Relaxed surfaces of In2Mo3O12 (Pbcn)

Miller indices refer to the conventional cell with roughly a = 13.4 Å, b = 9.7 Å, c = 9.8 Å. A slab's termination, or an adsorbate's site, needn't be the most stable one. Unless it was free, the lattice is the bulk crystal's, which may come from another functional.

A (010) slab (8 In, 12 Mo and 48 O atoms), relaxed in r2SCAN with the first 38 atoms held:
68
Lattice="9.7645 0 0 0 13.338 0 0 0 25.8309" pbc="T T F"
In 0.363 1.59 10.489
In 5.245 5.079 10.505
In 9.401 8.259 10.505
In 4.519 11.748 10.489
O 4.061 0.375 11.244
O 4.761 3.154 11.241
O 0.121 10.184 11.241
O 0.822 12.963 11.244
O 2.008 2.343 11.629
O 2.875 10.995 11.629
O 3.679 5.924 11.676
O 1.203 7.414 11.676
Mo 3.696 1.944 11.949
Mo 1.186 11.394 11.949
O 8.816 1.879 12.136
O 6.601 5.431 12.127
O 8.046 7.907 12.127
O 5.831 11.459 12.136
Mo 2.441 6.669 12.678
Mo 7.323 6.669 13.153
O 3.933 1.879 13.695
O 1.719 5.431 13.704
O 3.163 7.907 13.704
O 0.949 11.459 13.695
Mo 8.578 1.944 13.882
Mo 6.068 11.394 13.882
O 6.89 2.343 14.202
O 8.561 5.924 14.155
O 6.085 7.414 14.155
O 7.757 10.995 14.202
O 8.943 0.375 14.586
O 9.643 3.154 14.59
O 5.004 10.184 14.59
O 5.704 12.963 14.586
In 5.245 1.59 15.342
In 0.363 5.079 15.326
In 4.519 8.259 15.326
In 9.401 11.748 15.342
O 6.778 1.263 7.378
O 8.835 4.766 7.385
O 5.811 8.572 7.385
O 7.869 12.075 7.378
Mo 7.323 0 8.375
Mo 8.661 4.754 9.054
Mo 5.986 8.584 9.054
O 8.771 0.612 9.364
O 6.924 4.449 9.441
O 7.723 8.889 9.441
O 5.876 12.726 9.364
O 0 3.494 9.723
O 9.201 6.362 9.678
O 5.445 6.976 9.678
O 4.882 9.844 9.723
O 4.882 3.494 16.108
O 0 9.844 16.108
O 4.319 6.362 16.153
O 0.563 6.976 16.153
O 2.042 4.449 16.39
O 2.84 8.889 16.39
O 3.888 0.612 16.467
O 0.994 12.726 16.467
Mo 3.779 4.754 16.777
Mo 1.103 8.584 16.777
Mo 2.441 0 17.456
O 3.953 4.766 18.445
O 0.929 8.572 18.445
O 1.896 1.263 18.453
O 2.987 12.075 18.453

A (010) slab (8 In, 12 Mo and 48 O atoms), relaxed in r2SCAN with the first 49 atoms held:
68
Lattice="9.7645 0 0 0 13.338 0 0 0 25.8309" pbc="T T F"
O 6.778 1.263 6.128
O 8.835 4.766 6.135
O 5.811 8.572 6.135
O 7.869 12.075 6.128
Mo 7.323 0 7.125
Mo 8.661 4.754 7.804
Mo 5.986 8.584 7.804
O 8.771 0.612 8.114
O 5.876 12.726 8.114
O 6.924 4.449 8.191
O 7.723 8.889 8.191
O 9.201 6.362 8.428
O 5.445 6.976 8.428
O 0 3.494 8.473
O 4.882 9.844 8.473
In 0.363 1.59 9.239
In 4.519 11.748 9.239
In 5.245 5.079 9.255
In 9.401 8.259 9.255
O 4.061 0.375 9.994
O 4.761 3.154 9.991
O 0.121 10.184 9.991
O 0.822 12.963 9.994
O 2.008 2.343 10.379
O 3.679 5.924 10.426
O 1.203 7.414 10.426
O 2.875 10.995 10.379
Mo 3.696 1.944 10.699
Mo 1.186 11.394 10.699
O 8.816 1.879 10.886
O 6.601 5.431 10.877
O 8.046 7.907 10.877
O 5.831 11.459 10.886
Mo 2.441 6.669 11.428
Mo 7.323 6.669 11.903
O 3.933 1.879 12.445
O 0.949 11.459 12.445
O 1.719 5.431 12.454
O 3.163 7.907 12.454
Mo 8.578 1.944 12.632
Mo 6.068 11.394 12.632
O 8.561 5.924 12.905
O 6.085 7.414 12.905
O 6.89 2.343 12.952
O 7.757 10.995 12.952
O 8.943 0.375 13.336
O 9.643 3.154 13.34
O 5.004 10.184 13.34
O 5.704 12.963 13.336
In 0.443 5.084 14.047
In 4.439 8.254 14.047
In 5.143 1.588 14.103
In 9.504 11.75 14.103
O 4.885 3.492 14.884
O 4.285 6.36 14.884
O 0.597 6.978 14.884
O 9.762 9.846 14.884
O 2.056 4.423 15.173
O 2.826 8.915 15.173
O 3.873 0.593 15.289
O 1.009 12.745 15.289
Mo 3.788 4.758 15.552
Mo 1.094 8.58 15.552
Mo 2.441 0 16.305
O 3.976 4.8 17.218
O 0.907 8.538 17.218
O 1.905 1.268 17.3
O 2.977 12.07 17.3

A (010) slab with OH added as an adsorbate (1 H, 8 In, 12 Mo and 49 O atoms, net moment 1 μB), relaxed in r2SCAN with the first 49 atoms held:
70
Lattice="9.7645 0 0 0 13.338 0 0 0 25.8309" pbc="T T F"
O 6.778 1.263 6.128
O 8.835 4.766 6.135
O 5.811 8.572 6.135
O 7.869 12.075 6.128
Mo 7.323 0 7.125
Mo 8.661 4.754 7.804
Mo 5.986 8.584 7.804
O 8.771 0.612 8.114
O 5.876 12.726 8.114
O 6.924 4.449 8.191
O 7.723 8.889 8.191
O 9.201 6.362 8.428
O 5.445 6.976 8.428
O 0 3.494 8.473
O 4.882 9.844 8.473
In 0.363 1.59 9.239
In 4.519 11.748 9.239
In 5.245 5.079 9.255
In 9.401 8.259 9.255
O 4.061 0.375 9.994
O 4.761 3.154 9.991
O 0.121 10.184 9.991
O 0.822 12.963 9.994
O 2.008 2.343 10.379
O 3.679 5.924 10.426
O 1.203 7.414 10.426
O 2.875 10.995 10.379
Mo 3.696 1.944 10.699
Mo 1.186 11.394 10.699
O 8.816 1.879 10.886
O 6.601 5.431 10.877
O 8.046 7.907 10.877
O 5.831 11.459 10.886
Mo 2.441 6.669 11.428
Mo 7.323 6.669 11.903
O 3.933 1.879 12.445
O 0.949 11.459 12.445
O 1.719 5.431 12.454
O 3.163 7.907 12.454
Mo 8.578 1.944 12.632
Mo 6.068 11.394 12.632
O 8.561 5.924 12.905
O 6.085 7.414 12.905
O 6.89 2.343 12.952
O 7.757 10.995 12.952
O 8.943 0.375 13.336
O 9.643 3.154 13.34
O 5.004 10.184 13.34
O 5.704 12.963 13.336
In 0.425 5.092 14.044
In 5.146 1.546 14.087
In 9.458 11.709 14.076
In 4.479 8.198 14.168
O 4.073 6.119 14.566
O 9.71 9.833 14.872
O 4.841 3.323 15.04
O 0.474 6.901 15.024
O 3.79 0.491 15.225
O 1.954 4.247 15.166
O 2.696 8.807 15.166
O 0.976 12.69 15.321
Mo 3.683 4.656 15.494
Mo 0.988 8.539 15.591
O 5.781 8.538 15.743
Mo 2.36 0.073 16.258
H 5.319 8.548 16.592
O 1.814 1.489 17.075
O 3.87 5.001 17.131
O 0.846 8.6 17.266
O 2.863 12.313 17.485

A (010) slab (8 In, 12 Mo and 48 O atoms), relaxed in r2SCAN with the first 49 atoms held:
68
Lattice="9.7645 0 0 0 13.338 0 0 0 25.8309" pbc="T T F"
O 6.778 1.263 6.128
O 8.835 4.766 6.135
O 5.811 8.572 6.135
O 7.869 12.075 6.128
Mo 7.323 0 7.125
Mo 8.661 4.754 7.804
Mo 5.986 8.584 7.804
O 8.771 0.612 8.114
O 5.876 12.726 8.114
O 6.924 4.449 8.191
O 7.723 8.889 8.191
O 9.201 6.362 8.428
O 5.445 6.976 8.428
O 0 3.494 8.473
O 4.882 9.844 8.473
In 0.363 1.59 9.239
In 4.519 11.748 9.239
In 5.245 5.079 9.255
In 9.401 8.259 9.255
O 4.061 0.375 9.994
O 4.761 3.154 9.991
O 0.121 10.184 9.991
O 0.822 12.963 9.994
O 2.008 2.343 10.379
O 3.679 5.924 10.426
O 1.203 7.414 10.426
O 2.875 10.995 10.379
Mo 3.696 1.944 10.699
Mo 1.186 11.394 10.699
O 8.816 1.879 10.886
O 6.601 5.431 10.877
O 8.046 7.907 10.877
O 5.831 11.459 10.886
Mo 2.441 6.669 11.428
Mo 7.323 6.669 11.903
O 3.933 1.879 12.445
O 0.949 11.459 12.445
O 1.719 5.431 12.454
O 3.163 7.907 12.454
Mo 8.578 1.944 12.632
Mo 6.068 11.394 12.632
O 8.561 5.924 12.905
O 6.085 7.414 12.905
O 6.89 2.343 12.952
O 7.757 10.995 12.952
O 8.943 0.375 13.336
O 9.643 3.154 13.34
O 5.004 10.184 13.34
O 5.704 12.963 13.336
In 5.132 1.599 14.106
In 0.457 5.055 14.061
In 4.442 8.258 14.051
In 9.491 11.729 14.091
O 9.711 9.787 14.804
O 4.933 3.522 14.858
O 0.523 6.937 14.931
O 4.477 6.441 15.023
O 2.184 4.619 15.136
O 2.777 8.877 15.14
O 3.799 0.653 15.293
O 1.071 12.499 15.371
Mo 1.042 8.557 15.527
Mo 3.901 4.819 15.579
O 1.246 2.01 15.738
Mo 2.096 0.556 16.032
O 0.857 8.596 17.196
O 4.036 4.748 17.253
O 2.242 0.366 17.706

A (010) slab (8 In, 12 Mo and 48 O atoms), relaxed in HSE06+D4 with the first 49 atoms held:
68
Lattice="9.7645 0 0 0 13.338 0 0 0 25.8309" pbc="T T F"
O 6.778 1.263 6.128
O 8.835 4.766 6.135
O 5.811 8.572 6.135
O 7.869 12.075 6.128
Mo 7.323 0 7.125
Mo 8.661 4.754 7.804
Mo 5.986 8.584 7.804
O 8.771 0.612 8.114
O 5.876 12.726 8.114
O 6.924 4.449 8.191
O 7.723 8.889 8.191
O 9.201 6.362 8.428
O 5.445 6.976 8.428
O 0 3.494 8.473
O 4.882 9.844 8.473
In 0.363 1.59 9.239
In 4.519 11.748 9.239
In 5.245 5.079 9.255
In 9.401 8.259 9.255
O 4.061 0.375 9.994
O 4.761 3.154 9.991
O 0.121 10.184 9.991
O 0.822 12.963 9.994
O 2.008 2.343 10.379
O 3.679 5.924 10.426
O 1.203 7.414 10.426
O 2.875 10.995 10.379
Mo 3.696 1.944 10.699
Mo 1.186 11.394 10.699
O 8.816 1.879 10.886
O 6.601 5.431 10.877
O 8.046 7.907 10.877
O 5.831 11.459 10.886
Mo 2.441 6.669 11.428
Mo 7.323 6.669 11.903
O 3.933 1.879 12.445
O 0.949 11.459 12.445
O 1.719 5.431 12.454
O 3.163 7.907 12.454
Mo 8.578 1.944 12.632
Mo 6.068 11.394 12.632
O 8.561 5.924 12.905
O 6.085 7.414 12.905
O 6.89 2.343 12.952
O 7.757 10.995 12.952
O 8.943 0.375 13.336
O 9.643 3.154 13.34
O 5.004 10.184 13.34
O 5.704 12.963 13.336
In 4.44 8.263 14.04
In 5.133 1.613 14.096
In 0.459 5.054 14.051
In 9.497 11.722 14.083
O 4.91 3.54 14.82
O 9.722 9.79 14.795
O 0.518 6.947 14.891
O 4.474 6.444 14.999
O 2.19 4.647 15.117
O 2.759 8.862 15.111
O 3.829 0.651 15.287
O 1.103 12.516 15.31
Mo 3.899 4.833 15.546
Mo 1.037 8.549 15.496
O 1.292 2.002 15.658
Mo 2.118 0.558 15.982
O 4.044 4.756 17.204
O 0.859 8.57 17.152
O 2.223 0.384 17.647
